Relaxed surfaces of RbAgSe2 (P4/mbm)

Miller indices refer to the conventional cell with roughly a = 8.0 Å, c = 3.8 Å. A slab's termination, or an adsorbate's site, needn't be the most stable one. Unless it was free, the lattice is the bulk crystal's, which may come from another functional.

A (201) slab (8 Ag, 8 Rb and 16 Se atoms), relaxed in r2SCAN+rVV10 with the first 16 atoms held:
32
Lattice="7.8654 0 0 0 10.8692 0 0 0 25.1398" pbc="T T F"
Se 5.104 3.035 10.664
Se 6.694 8.47 10.664
Rb 0 5.177 11.213
Ag 3.933 5.177 11.213
Ag 0 10.612 11.213
Rb 3.933 10.612 11.213
Se 1.172 1.885 11.761
Se 2.761 7.32 11.761
Se 6.694 0.189 13.378
Se 5.104 5.624 13.378
Ag 0 2.332 13.927
Rb 3.933 2.332 13.927
Rb 0 7.766 13.927
Ag 3.933 7.766 13.927
Se 1.172 4.474 14.476
Se 2.761 9.908 14.476
Se 2.656 0.296 7.509
Se 1.277 5.731 7.509
Rb 7.806 2.482 8.336
Rb 3.992 7.916 8.336
Ag 3.647 2.031 8.902
Se 2.905 4.587 8.914
Ag 0.286 7.466 8.902
Se 1.028 10.021 8.914
Ag 4.219 0.043 16.237
Se 6.837 2.922 16.226
Ag 7.579 5.478 16.237
Se 4.961 8.357 16.226
Rb 3.874 5.027 16.804
Rb 0.059 10.462 16.804
Se 5.209 1.778 17.631
Se 6.589 7.213 17.631

A (211) slab (16 Ag, 16 Rb and 32 Se atoms), relaxed in r2SCAN+rVV10 with the first 20 atoms held:
64
Lattice="10.8692 0 0 5.1774 16.6411 0 0 0 26.1631" pbc="T T F"
Rb 5.177 1.771 11.799
Ag 10.612 1.771 11.799
Rb 7.766 10.091 11.799
Ag 13.201 10.091 11.799
Se 1.885 0.842 12.699
Se 4.474 9.163 12.699
Se 5.624 5.087 12.945
Se 8.213 13.408 12.945
Rb 2.332 6.374 13.082
Ag 7.766 6.374 13.082
Rb 4.92 14.694 13.082
Ag 10.355 14.694 13.082
Se 9.908 7.66 13.218
Se 12.497 15.981 13.218
Se 11.059 3.585 13.464
Se 13.647 11.905 13.464
Ag 2.332 2.656 14.364
Rb 7.766 2.656 14.364
Ag 4.92 10.977 14.364
Rb 10.355 10.977 14.364
Se 8.233 8.48 8.024
Se 8.02 14.396 8.06
Rb 5.105 9.659 8.791
Se 5.988 0.01 9.033
Se 10.144 14.546 9.05
Rb 2.572 1.156 9.061
Rb 6.264 4.347 9.096
Ag 10.148 9.514 9.199
Se 3.473 6.638 9.508
Se 10.276 0.459 9.591
Ag 5.56 14.862 9.685
Se 12.643 8.452 9.933
Se 7.699 7.232 10.019
Se 2.857 4.447 10.124
Rb 10.547 5.572 10.453
Se 5.702 12.513 10.458
Ag 8.003 13.702 10.509
Rb 13.166 13.671 10.454
Ag 8.04 0.389 10.929
Se 11.107 11.092 10.866
Se 8.475 3.004 11.171
Ag 5.448 7.127 11.322
Ag 12.673 13.941 14.841
Se 4.469 1.423 14.992
Ag 4.904 4.038 15.234
Se 7.014 9.976 15.297
Rb 4.955 7.398 15.709
Ag 10.118 7.366 15.654
Se 12.419 8.555 15.705
Rb 7.574 15.496 15.71
Se 15.264 16.621 16.039
Se 10.422 13.837 16.144
Se 5.478 12.617 16.23
Ag 12.561 6.207 16.478
Se 2.668 3.968 16.573
Se 14.648 14.43 16.656
Ag 7.973 11.554 16.964
Rb 6.679 0.08 17.067
Rb 10.372 3.271 17.102
Se 6.956 4.417 17.13
Se 7.977 6.522 17.113
Rb 13.016 11.409 17.372
Se 10.101 6.672 18.103
Se 9.888 12.588 18.139

A (401) slab (12 Ag, 12 Rb and 24 Se atoms), relaxed in r2SCAN+rVV10 with the first 24 atoms held:
48
Lattice="7.8654 0 0 0 16.9399 0 0 0 26.683" pbc="T T F"
Se 2.761 5.197 11.433
Se 1.172 13.667 11.433
Rb 0 2.992 11.6
Ag 3.933 2.992 11.6
Ag 0 11.462 11.6
Rb 3.933 11.462 11.6
Se 5.104 0.787 11.767
Se 6.694 9.257 11.767
Se 1.172 0.049 13.175
Se 2.761 8.519 13.175
Rb 0 6.314 13.342
Ag 3.933 6.314 13.342
Ag 0 14.784 13.342
Rb 3.933 14.784 13.342
Se 5.104 4.109 13.508
Se 6.694 12.579 13.508
Se 1.172 3.371 14.916
Se 2.761 11.841 14.916
Ag 0 1.166 15.083
Rb 3.933 1.166 15.083
Rb 0 9.636 15.083
Ag 3.933 9.636 15.083
Se 5.104 7.431 15.25
Se 6.694 15.901 15.25
Se 3.755 15.33 7.715
Rb 7.146 12.097 7.91
Se 2.693 11.311 8.351
Ag 2.338 13.747 9.142
Se 5.337 14.589 9.358
Se 1.177 5.579 9.507
Se 2.828 2.022 9.562
Se 1.13 10.087 9.729
Ag 4.121 16.854 9.71
Rb 3.919 7.943 9.809
Rb 0.217 16.624 9.911
Ag 0.11 7.608 10.382
Ag 4.043 13.489 16.301
Rb 4.15 4.474 16.772
Rb 7.852 13.155 16.874
Ag 0.189 4.244 16.973
Se 5.063 11.01 16.954
Se 6.761 2.136 17.121
Se 5.11 15.519 17.176
Se 1.405 6.509 17.325
Ag 6.271 7.351 17.541
Se 6.626 9.787 18.332
Rb 3.213 9 18.773
Se 7.688 5.768 18.968

A (100) slab (4 Ag, 4 Rb and 8 Se atoms), relaxed in r2SCAN+rVV10:
16
Lattice="3.7508 0 0 0 7.8654 0 0 0 30.0413" pbc="T T F"
Se 1.875 6.622 7.935
Ag 0 7.79 9.087
Rb 0 3.94 9.212
Se 1.875 1.161 10.199
Se 1.875 5.119 11.916
Rb 0 0.065 12.996
Ag 0 3.968 13.112
Se 1.875 2.795 14.282
Se 1.875 6.728 15.759
Ag 0 0.035 16.929
Rb 0 3.998 17.045
Se 1.875 1.187 18.125
Se 1.875 5.094 19.843
Rb 0 0.007 20.829
Ag 0 3.857 20.954
Se 1.875 2.689 22.106
